Relaxed structures from a DFT study of interstitial H next to interstitial H in SiC (F-43m)

They can include metastable forms and reference structures, such as a clean host or a free molecule. Learned potentials proposed many of the starting structures, and made any amorphous part.

A periodic cell (C128H2Si128), relaxed in DD-r2SCAN (15.3% exact exchange):
258
Lattice="-8.6886 8.6886 8.6886 8.6886 -8.6886 8.6886 8.6886 8.6886 -8.6886" pbc="T T T"
C 7.601 7.603 -7.602
Si 8.684 6.52 -6.516
Si 6.517 8.687 -6.516
C 7.599 5.432 -5.431
C 5.43 7.603 -5.43
Si 6.514 6.515 -4.345
Si 4.345 8.688 -4.343
C 11.945 3.26 -3.257
C 5.429 5.426 -3.261
C 9.778 5.427 -3.265
C 3.259 7.602 -3.257
C 7.604 7.6 -3.259
C 5.432 9.773 -3.256
C 3.258 11.946 -3.257
Si 13.026 2.179 -2.151
Si 2.171 4.344 -2.172
Si 6.516 4.323 -2.192
Si 10.862 4.342 -2.174
Si 4.343 6.512 -2.175
Si 8.695 6.508 -2.185
Si 2.171 8.689 -2.172
Si 6.519 8.685 -2.173
Si 4.344 10.86 -2.171
Si 2.171 13.033 -2.172
C 3.257 1.085 -1.086
C 7.599 1.085 -1.085
C 11.94 1.083 -1.078
C 9.779 3.248 -1.091
C 1.088 3.259 -1.084
C 5.429 3.254 -1.09
C 3.258 5.43 -1.086
C 7.614 5.391 -1.124
C 1.086 7.603 -1.085
C 5.437 7.593 -1.086
C 3.256 9.773 -1.088
Si 6.523 6.453 -0.059
Si 0.001 0.001 0.002
Si 4.343 0 0
Si 8.685 -0.001 0.003
Si 13.032 -0.002 0.002
Si 2.172 2.172 0.001
Si 6.514 2.17 -0.001
Si 10.861 2.166 0.003
Si 0 4.345 0.002
Si 4.342 4.34 -0.003
Si 8.698 4.326 -0.01
Si 2.171 6.517 0.001
Si 4.341 8.683 -0.006
Si 2.168 10.863 -0.001
C 7.749 7.435 0.939
C 5.391 9.817 1.042
C 3.256 -1.084 1.085
C 7.6 -1.086 1.088
C 11.946 -1.087 1.088
C 1.087 1.087 1.088
C 5.429 1.086 1.087
C 9.773 1.085 1.089
C 14.122 1.082 1.086
C 11.958 3.246 1.086
C -1.086 3.259 1.088
C 3.258 3.258 1.087
C 7.604 3.255 1.084
C 1.086 5.43 1.087
C 5.436 5.428 1.079
C 9.812 5.391 1.074
C -1.087 7.603 1.087
C 3.257 7.605 1.088
C 1.08 9.776 1.081
C 3.238 11.967 1.082
C 1.078 14.126 1.085
H 7.06 7.888 1.628
Si 4.342 -2.17 2.171
Si 8.69 -2.169 2.173
Si 13.033 -2.172 2.173
Si 2.172 0.001 2.173
Si 6.516 0 2.172
Si 10.861 0 2.174
Si 0 2.172 2.173
Si 4.344 2.172 2.172
Si 8.689 2.17 2.174
Si 13.039 2.165 2.173
Si -2.173 4.343 2.174
Si 2.17 4.343 2.173
Si 6.519 4.341 2.169
Si 10.88 4.323 2.172
Si -0.003 6.514 2.173
Si 4.34 6.512 2.166
Si 8.748 6.453 2.165
Si 2.156 8.69 2.174
Si -0.002 10.862 2.17
Si 4.309 10.897 2.186
Si 2.16 13.044 2.172
Si 6.172 9.051 2.517
C 7.607 -3.251 3.26
C 11.947 -3.257 3.258
C 3.25 -3.249 3.257
C 1.083 -1.083 3.258
C 5.431 -1.086 3.257
C 9.776 -1.084 3.26
C -1.087 1.086 3.259
C 3.259 1.087 3.258
C 7.601 1.086 3.259
C 11.949 1.084 3.26
C -3.257 3.256 3.26
C 1.085 3.258 3.259
C 5.431 3.259 3.257
C 9.778 3.254 3.259
C -1.088 5.429 3.259
C 3.257 5.428 3.257
C 7.609 5.428 3.252
C 11.949 5.426 3.259
C -3.259 7.603 3.258
C 1.08 7.597 3.259
C 5.393 7.566 3.295
C 9.775 7.593 3.251
C -1.087 9.771 3.255
C 3.202 9.783 3.265
C 1.077 11.954 3.256
H 5.32 9.889 3.368
Si 8.689 -4.339 4.348
Si 2.17 -2.168 4.341
Si 6.517 -2.17 4.346
Si 10.861 -2.171 4.345
Si -0.001 0.001 4.344
Si 4.347 0.001 4.341
Si 8.688 0 4.345
Si -2.172 2.171 4.346
Si 2.172 2.173 4.344
Si 6.516 2.172 4.344
Si 10.862 2.169 4.346
Si -4.342 4.342 4.346
Si -0.001 4.343 4.345
Si 4.344 4.345 4.344
Si 8.691 4.34 4.346
Si -2.173 6.516 4.344
Si 2.169 6.515 4.346
Si 6.522 6.512 4.348
Si -0.002 8.686 4.345
Si -2.174 10.854 4.338
Si -0.004 13.033 4.34
Si 4.337 -4.322 4.351
Si 4.31 8.704 4.378
Si 2.151 10.867 4.351
C 11.945 -5.431 5.43
C 9.777 -3.255 5.432
C 5.431 -3.249 5.438
C 3.263 -1.085 5.425
C 7.603 -1.084 5.432
C 1.087 1.086 5.43
C 5.43 1.087 5.43
C 9.774 1.085 5.431
C -1.087 3.258 5.432
C 3.258 3.259 5.43
C 7.602 3.258 5.43
C -3.259 5.431 5.43
C 1.083 5.428 5.431
C 5.431 5.428 5.432
C 9.774 5.43 5.43
C -1.088 7.601 5.431
C 3.24 7.598 5.448
C 7.6 7.605 5.431
C -3.26 9.773 5.428
C 1.077 9.772 5.437
C -1.087 11.934 5.419
C 7.607 -5.41 5.45
C 5.423 9.783 5.486
Si 8.689 -6.514 6.52
Si 6.516 -4.333 6.528
Si 4.347 -2.168 6.518
Si 8.689 -2.17 6.519
Si 2.182 -0.001 6.506
Si 6.516 0.001 6.517
Si 0.001 2.174 6.515
Si 4.344 2.173 6.516
Si 8.687 2.172 6.516
Si -2.173 4.347 6.516
Si 2.171 4.345 6.517
Si 6.515 4.343 6.518
Si -4.346 6.517 6.516
Si -0.002 6.516 6.518
Si 4.342 6.515 6.519
Si 8.687 6.517 6.517
Si -6.517 8.689 6.518
Si -2.174 8.688 6.515
Si 2.162 8.688 6.526
Si 6.514 8.69 6.533
Si -4.347 10.858 6.515
Si -0.004 10.855 6.516
C 7.608 -7.601 7.608
C 5.432 -5.423 7.611
C 3.264 -3.262 7.599
C 7.603 -3.251 7.61
C 1.106 -1.095 7.582
C 5.43 -1.083 7.605
C -1.084 1.083 7.604
C 3.258 1.086 7.601
C 7.6 1.087 7.601
C -3.259 3.263 7.599
C 1.085 3.259 7.603
C 5.429 3.258 7.603
C 9.772 3.259 7.6
C -5.433 5.433 7.6
C -1.088 5.431 7.603
C 3.257 5.428 7.605
C 7.601 5.43 7.602
C -7.604 7.603 7.602
C -3.26 7.604 7.601
C 1.079 7.601 7.609
C 5.429 7.597 7.608
Si 6.518 -6.516 8.691
Si 4.348 -4.344 8.693
Si 2.185 -2.181 8.682
Si 6.516 -2.169 8.692
Si 0.035 0.001 8.653
Si 4.344 0.001 8.689
Si 8.686 0.001 8.687
Si -2.169 2.181 8.682
Si 2.173 2.174 8.687
Si 6.515 2.172 8.689
Si -4.348 4.349 8.688
Si -0.001 4.346 8.69
Si 4.343 4.343 8.689
Si 8.687 4.345 8.688
Si -6.519 6.518 8.688
Si -2.174 6.519 8.687
Si 2.17 6.516 8.69
Si 6.515 6.514 8.691
C 5.43 -3.257 9.778
C 3.259 -1.088 9.773
C 1.084 1.083 9.772
C 5.429 1.086 9.775
C -1.09 3.262 9.778
C 3.257 3.258 9.775
C 7.6 3.259 9.774
C -3.26 5.437 9.769
C 1.085 5.431 9.776
C 5.429 5.429 9.776
Si 4.345 -2.173 10.862
Si 2.172 -0.003 10.858
Si 6.516 -0.001 10.86
Si 0.006 2.181 10.857
Si 4.342 2.171 10.86
Si 2.172 4.347 10.862
Si 6.514 4.343 10.861
Si -2.175 4.363 10.863
C 3.255 1.084 11.945
C 1.089 3.263 11.947
C 5.428 3.256 11.945
C -1.042 1.128 11.986
C -3.266 3.316 11.954
Si 2.175 -2.176 13.034
Si 0.006 -0.006 13.036
Si 4.342 -0.001 13.032
Si 2.17 2.172 13.032
Si 4.342 4.342 13.03
Si -2.186 2.209 13.068
C 3.257 -1.086 14.118
C 1.088 1.084 14.12

A periodic cell (C128H2Si128, charge +2), relaxed in r2SCAN:
258
Lattice="-8.7133 8.7133 8.7133 8.7133 -8.7133 8.7133 8.7133 8.7133 -8.7133" pbc="T T T"
Si 8.683 6.546 -6.506
C 7.615 5.442 -5.438
C 11.978 5.445 -5.443
C 5.444 7.621 -5.445
C 9.796 7.627 -5.441
C 7.617 9.805 -5.443
Si 4.354 4.356 -4.355
Si 8.712 4.355 -4.352
Si 4.356 8.696 -4.357
Si 6.528 6.532 -4.35
C 3.267 3.267 -3.266
C 7.624 3.267 -3.267
C 11.98 3.269 -3.268
C 5.443 5.443 -3.265
C 9.802 5.445 -3.267
C 3.267 7.62 -3.265
C 7.624 7.62 -3.267
C 5.446 9.789 -3.27
C 3.273 12.044 -3.203
H 4.179 12.499 -2.751
Si 4.359 2.184 -2.179
Si 8.715 2.179 -2.179
Si 13.067 2.179 -2.179
Si 2.179 4.356 -2.178
Si 6.535 4.355 -2.177
Si 10.892 4.357 -2.178
Si 4.357 6.528 -2.174
Si 8.715 6.531 -2.176
Si 2.174 8.694 -2.175
Si 6.547 8.695 -2.169
Si 4.395 10.767 -2.106
C 3.265 1.092 -1.089
C 7.626 1.09 -1.087
C 11.979 1.09 -1.09
C 16.328 1.096 -1.093
C 1.088 3.267 -1.09
C 5.448 3.266 -1.086
C 9.802 3.268 -1.09
C 3.268 5.443 -1.087
C 7.624 5.444 -1.088
C 1.087 7.621 -1.088
C 5.446 7.619 -1.085
C 3.254 9.776 -1.064
C 5.466 11.941 -1.099
C 1.081 11.991 -1.067
Si 4.355 0.014 -0.008
Si 8.715 0 0
Si 17.396 0.028 0.011
Si 2.176 2.185 0.002
Si 6.538 2.178 0.002
Si 10.89 2.178 -0.005
Si 4.358 4.355 0.002
Si 8.713 4.355 -0.003
Si 2.179 6.53 0.001
Si 6.538 6.528 0.005
Si -0.001 8.712 -0.001
Si 4.363 8.689 0.024
Si 2.171 10.884 0.018
Si 4.414 12.988 0.029
Si 1.999 15.358 0.11
C 3.25 -1.087 1.092
C 11.981 -1.086 1.093
C 16.329 -1.085 1.093
C 1.083 1.094 1.092
C 5.444 1.084 1.089
C 9.805 1.092 1.093
C 14.157 1.09 1.086
C 3.268 3.266 1.09
C 7.63 3.267 1.096
C 11.98 3.27 1.086
C 1.091 5.444 1.087
C 5.448 5.443 1.093
C 9.8 5.447 1.086
C -1.088 7.626 1.087
C 3.265 7.616 1.097
C 7.626 7.621 1.091
C 1.086 9.801 1.092
C 5.449 9.797 1.094
C 3.269 11.972 1.093
C 1.063 14.15 1.107
Si 4.355 -2.186 2.192
Si 8.715 -2.179 2.179
Si 2.165 0.021 2.199
Si 6.537 -0.001 2.177
Si 10.889 -0.002 2.177
Si 15.239 0.004 2.182
Si -0.004 2.186 2.182
Si 4.357 2.18 2.179
Si 8.717 2.176 2.182
Si 13.07 2.177 2.161
Si 2.18 4.357 2.178
Si 6.535 4.355 2.181
Si 10.887 4.36 2.159
Si 0.008 6.538 2.17
Si 4.357 6.528 2.184
Si 8.712 6.534 2.177
Si 2.179 8.71 2.183
Si 6.54 8.706 2.185
Si -0.003 10.891 2.182
Si 4.363 10.879 2.193
Si 2.183 13.066 2.193
C 7.626 -3.266 3.268
C 11.979 -3.268 3.268
C 5.444 -1.09 3.263
C 9.805 -1.086 3.27
C 3.269 1.092 3.27
C 7.628 1.091 3.27
C 11.994 1.096 3.275
C 1.09 3.267 3.267
C 5.447 3.266 3.268
C 9.825 3.277 3.287
C 14.159 3.265 3.254
C -1.079 5.445 3.257
C 3.267 5.443 3.269
C 7.628 5.445 3.272
C 1.089 7.624 3.267
C 5.445 7.622 3.269
C -1.089 9.804 3.268
C 3.267 9.8 3.27
C -3.271 11.98 3.27
C 1.089 11.981 3.266
Si 10.897 2.158 4.336
Si -2.149 6.55 4.331
Si 4.359 -4.358 4.363
Si 8.715 -4.358 4.358
Si 2.176 -2.177 4.364
Si 6.538 -2.177 4.357
Si 10.89 -2.184 4.357
Si -0.004 0.004 4.364
Si 4.357 0 4.359
Si 8.717 0.003 4.355
Si -2.175 2.179 4.358
Si 2.178 2.182 4.36
Si 6.532 2.178 4.357
Si 0.009 4.358 4.352
Si 4.354 4.355 4.357
Si 8.706 4.359 4.361
Si 2.18 6.535 4.357
Si 6.529 6.534 4.357
Si 0.005 8.717 4.354
Si 4.356 8.71 4.36
Si -2.177 10.895 4.356
Si 2.179 10.891 4.359
C 7.624 -5.446 5.445
C 5.448 -3.265 5.445
C 9.802 -3.268 5.447
C 3.268 -1.089 5.445
C 7.63 -1.082 5.446
C 1.09 1.088 5.446
C 5.447 1.09 5.445
C -1.082 3.262 5.44
C 3.267 3.268 5.447
C 7.625 3.27 5.449
C -3.247 5.436 5.407
C 1.089 5.445 5.446
C 5.443 5.445 5.446
C -1.086 7.626 5.445
C 3.266 7.623 5.446
C 7.615 7.631 5.444
C -3.267 9.804 5.446
C 1.09 9.804 5.446
C 5.442 9.804 5.445
C 9.825 1.109 5.456
C 9.794 5.468 5.457
Si 8.712 -6.531 6.534
Si 6.535 -4.356 6.534
Si 4.358 -2.177 6.534
Si 8.713 -2.181 6.534
Si 2.18 -0.001 6.535
Si 6.535 0.002 6.533
Si 0.009 2.173 6.537
Si 4.354 2.179 6.534
Si 8.706 2.182 6.537
Si -2.147 4.347 6.526
Si 2.179 4.357 6.536
Si 6.524 4.356 6.535
Si 0.006 6.537 6.532
Si 4.353 6.535 6.535
Si 8.678 6.546 6.533
Si -4.299 6.564 6.454
Si -6.53 8.728 6.531
Si -2.17 8.723 6.531
Si 2.178 8.713 6.534
Si 6.524 8.718 6.534
Si 10.805 4.4 6.579
C 5.443 -5.443 7.622
C 3.268 -3.266 7.622
C 7.624 -3.267 7.622
C 1.091 -1.092 7.623
C 5.448 -1.086 7.622
C -1.079 1.079 7.624
C 3.267 1.091 7.622
C 7.628 1.093 7.624
C 1.089 3.267 7.624
C 5.444 3.267 7.624
C -5.354 5.422 7.601
C -1.091 5.442 7.621
C 3.266 5.447 7.626
C 7.615 5.449 7.628
C -3.269 7.618 7.616
C 1.088 7.624 7.625
C 5.442 7.626 7.624
C 9.776 7.642 7.615
H -5.123 6.191 8.37
Si 6.528 -6.528 8.71
Si 4.357 -4.353 8.706
Si 8.715 -4.354 8.71
Si 2.179 -2.178 8.708
Si 6.538 -2.174 8.707
Si 0.008 -0.008 8.717
Si 4.357 0.005 8.707
Si -2.149 2.152 8.728
Si 2.18 2.178 8.713
Si 6.529 2.178 8.712
Si 0.006 4.354 8.715
Si 4.353 4.356 8.713
Si 8.678 4.355 8.725
Si -2.171 6.532 8.711
Si 2.178 6.536 8.714
Si 6.521 6.539 8.717
Si 4.352 8.714 8.711
C 7.624 -5.446 9.799
C 5.446 -3.263 9.798
C 3.265 -1.082 9.795
C 1.089 1.089 9.803
C 5.445 1.09 9.8
C -1.086 3.266 9.805
C 3.266 3.268 9.802
C 7.615 3.265 9.809
C -3.269 5.437 9.797
C 1.088 5.447 9.803
C 5.442 5.446 9.804
C -1.091 7.622 9.801
Si 6.547 -4.347 10.874
Si 4.363 -2.155 10.867
Si 2.179 0.004 10.889
Si 6.54 0.007 10.885
Si 0.005 2.176 10.896
Si 4.356 2.181 10.889
Si -2.17 4.352 10.901
Si 2.178 4.355 10.892
Si 6.524 4.356 10.896
Si 4.352 6.532 10.893
C 3.253 -3.243 11.955
C 1.086 -1.086 11.98
C 5.449 -1.085 11.975
C -1.089 1.089 11.982
C 3.267 1.091 11.978
C -3.267 3.267 11.982
C 1.09 3.267 11.982
Si 4.395 -4.284 12.945
Si 2.171 -2.161 13.063
Si -0.003 0.003 13.07
Si 4.363 0.014 13.058
Si -2.177 2.177 13.073
Si 2.179 2.181 13.07
C 3.269 -1.086 14.151
C 1.089 1.087 14.16

A periodic cell (C128H2Si128), relaxed in r2SCAN:
258
Lattice="-8.7133 8.7133 8.7133 8.7133 -8.7133 8.7133 8.7133 8.7133 -8.7133" pbc="T T T"
C 7.622 7.624 -7.623
Si 8.709 6.538 -6.535
Si 6.535 8.712 -6.534
C 7.62 5.447 -5.446
C 5.445 7.624 -5.445
C 7.623 9.802 -5.445
C 5.446 11.978 -5.444
Si 6.533 6.533 -4.358
Si 4.357 8.712 -4.355
Si 6.535 10.89 -4.355
C 11.979 3.268 -3.266
C 5.444 5.442 -3.27
C 9.806 5.441 -3.275
C 3.268 7.623 -3.266
C 7.625 7.621 -3.269
C 5.447 9.8 -3.265
C 3.267 11.979 -3.266
Si 13.062 2.184 -2.156
Si 6.535 4.337 -2.196
Si 2.177 4.356 -2.178
Si 10.893 4.354 -2.18
Si 4.354 6.531 -2.181
Si 8.721 6.525 -2.193
Si 6.537 8.709 -2.179
Si 4.356 10.89 -2.177
Si 2.177 13.069 -2.177
C 3.267 1.088 -1.088
C 7.62 1.088 -1.087
C 11.973 1.086 -1.08
C 1.091 3.268 -1.086
C 5.444 3.264 -1.092
C 9.806 3.258 -1.093
C 3.266 5.445 -1.088
C 7.635 5.411 -1.123
C 1.088 7.624 -1.088
C 5.451 7.617 -1.089
C 3.264 9.801 -1.091
Si 6.539 6.479 -0.054
Si 0.001 0 0.003
Si 4.356 0 0
Si 8.709 -0.001 0.004
Si 13.068 -0.003 0.003
Si 2.178 2.178 0.001
Si 6.533 2.176 0
Si 10.891 2.173 0.004
Si 8.721 4.34 -0.008
Si 0 4.357 0.002
Si 4.354 4.353 -0.003
Si 2.176 6.535 0.001
Si 4.351 8.707 -0.005
Si 2.173 10.893 -0.001
Si 2.176 15.249 0
C 7.785 7.461 0.928
C 5.404 9.842 1.048
C 3.266 -1.088 1.089
C 7.622 -1.09 1.091
C 11.979 -1.091 1.092
C 1.09 1.089 1.091
C 5.445 1.089 1.09
C 9.8 1.088 1.093
C 14.161 1.085 1.09
C -1.089 3.268 1.092
C 3.268 3.267 1.09
C 7.625 3.265 1.087
C 11.991 3.256 1.09
C 1.088 5.445 1.091
C 5.451 5.445 1.083
C 9.836 5.411 1.078
C -1.09 7.624 1.091
C 3.265 7.626 1.093
C 1.082 9.803 1.084
C 3.246 12 1.085
C 1.081 14.166 1.088
H 7.16 8.078 1.552
Si 4.355 -2.177 2.177
Si 8.715 -2.177 2.18
Si 13.069 -2.179 2.18
Si 2.178 0.001 2.179
Si 6.535 -0.001 2.178
Si 10.891 -0.001 2.18
Si -0.001 2.178 2.18
Si 4.357 2.179 2.178
Si 8.713 2.176 2.18
Si 13.075 2.172 2.18
Si 10.909 4.337 2.178
Si -2.179 4.355 2.18
Si 2.176 4.355 2.179
Si 6.537 4.354 2.176
Si -0.003 6.532 2.18
Si 4.351 6.529 2.174
Si 8.767 6.479 2.174
Si -2.179 8.712 2.178
Si 2.16 8.714 2.181
Si -0.003 10.892 2.177
Si 4.319 10.928 2.193
Si 2.166 13.08 2.178
Si 6.18 9.067 2.533
C 3.259 -3.259 3.266
C 7.629 -3.262 3.269
C 11.98 -3.268 3.268
C 1.086 -1.087 3.267
C 5.448 -1.09 3.265
C 9.803 -1.088 3.269
C 3.269 1.09 3.267
C 7.623 1.089 3.268
C 11.982 1.087 3.269
C 1.088 3.266 3.268
C 5.447 3.269 3.266
C 9.805 3.264 3.269
C -1.092 5.443 3.269
C 3.264 5.443 3.267
C 7.63 5.445 3.262
C 11.983 5.442 3.269
C -3.269 7.624 3.268
C 1.082 7.618 3.269
C 5.404 7.582 3.309
C 9.802 7.617 3.262
C -1.09 9.799 3.265
C 3.209 9.809 3.276
C 1.079 11.987 3.266
H 5.329 9.917 3.384
Si 8.714 -4.354 4.36
Si 4.349 -4.336 4.364
Si 2.177 -2.175 4.353
Si 6.536 -2.177 4.358
Si 10.892 -2.178 4.358
Si 0 0.001 4.356
Si 4.361 0 4.351
Si 8.713 0 4.357
Si 2.179 2.179 4.355
Si 6.535 2.179 4.356
Si 10.892 2.175 4.359
Si -4.356 4.354 4.359
Si -0.002 4.355 4.358
Si 4.356 4.357 4.357
Si 8.716 4.353 4.359
Si -2.18 6.534 4.357
Si 2.173 6.533 4.36
Si 6.539 6.529 4.362
Si 10.893 6.531 4.359
Si -0.003 8.71 4.358
Si 4.319 8.727 4.394
Si -2.18 10.885 4.351
Si 2.156 10.898 4.364
Si -0.005 13.069 4.353
C 11.979 -5.447 5.446
C 9.804 -3.266 5.447
C 3.277 -1.09 5.436
C 7.624 -1.088 5.447
C 1.091 1.089 5.444
C 5.446 1.09 5.444
C 9.801 1.088 5.446
C -1.09 3.266 5.447
C 3.267 3.268 5.446
C 7.623 3.267 5.445
C -3.268 5.446 5.446
C 1.086 5.443 5.447
C 5.446 5.443 5.449
C 9.801 5.445 5.447
C -1.092 7.622 5.447
C 7.62 7.626 5.448
C -3.27 9.8 5.444
C -1.09 11.969 5.436
C 7.628 -5.426 5.467
C 5.447 -3.259 5.454
C 3.246 7.618 5.467
C 1.079 9.799 5.454
C 5.437 9.809 5.504
Si 8.714 -6.533 6.539
Si 6.534 -4.346 6.547
Si 4.36 -2.175 6.536
Si 8.713 -2.178 6.537
Si 2.195 -0.002 6.518
Si 6.534 0.001 6.535
Si 10.889 0 6.535
Si 0.002 2.179 6.533
Si 4.358 2.179 6.534
Si 8.711 2.178 6.535
Si -2.18 4.357 6.535
Si 2.177 4.356 6.536
Si 6.533 4.355 6.537
Si -4.358 6.535 6.535
Si -0.003 6.533 6.537
Si 4.353 6.533 6.539
Si 8.712 6.535 6.537
Si -6.535 8.713 6.537
Si -2.181 8.712 6.535
Si 2.166 8.712 6.547
Si -4.359 10.889 6.534
Si -0.005 10.886 6.536
Si 6.532 8.714 6.553
C 7.629 -7.624 7.631
C 5.447 -5.439 7.634
C 3.275 -3.273 7.62
C 7.625 -3.261 7.632
C 1.122 -1.101 7.591
C 5.446 -1.087 7.627
C -1.084 1.083 7.625
C 3.269 1.089 7.621
C 7.622 1.089 7.623
C -3.267 3.269 7.622
C 1.088 3.267 7.625
C 5.445 3.266 7.625
C 9.799 3.268 7.622
C -5.448 5.448 7.622
C -1.091 5.445 7.625
C 3.265 5.443 7.627
C 7.622 5.445 7.624
C -7.626 7.624 7.624
C -3.269 7.625 7.623
C 1.081 7.622 7.632
C 5.444 7.618 7.631
Si 6.536 -6.535 8.716
Si 4.36 -4.357 8.718
Si 2.193 -2.188 8.705
Si 6.534 -2.176 8.717
Si 0.053 -0.006 8.66
Si 4.357 0.001 8.713
Si 8.71 0 8.712
Si -2.174 2.182 8.708
Si 2.18 2.179 8.711
Si 6.533 2.178 8.714
Si -4.36 4.36 8.713
Si -0.002 4.357 8.715
Si 4.355 4.355 8.715
Si 8.711 4.357 8.713
Si -2.18 6.537 8.712
Si 2.176 6.533 8.715
Si 6.533 6.532 8.716
C 5.446 -3.267 9.806
C 3.268 -1.092 9.801
C 1.088 1.083 9.797
C 5.444 1.088 9.803
C -1.093 3.268 9.806
C 3.266 3.266 9.803
C 7.621 3.268 9.802
C 1.088 5.445 9.804
C 5.444 5.443 9.805
C -3.27 5.451 9.797
Si 4.357 -2.18 10.894
Si 2.179 -0.004 10.889
Si 0.005 2.182 10.887
Si 4.355 2.176 10.892
Si -2.181 4.373 10.894
Si 2.178 4.357 10.893
Si 6.532 4.355 10.892
C -1.049 1.129 12.022
C 3.264 1.087 11.98
C -3.276 3.324 11.989
C 1.09 3.269 11.98
C 5.443 3.265 11.98
Si 0.005 -0.006 13.075
Si 4.355 -0.002 13.069
Si -2.193 2.214 13.107
Si 2.176 2.177 13.07
Si 4.354 4.354 13.068
C 3.266 -1.09 14.159
C 1.09 1.087 14.162
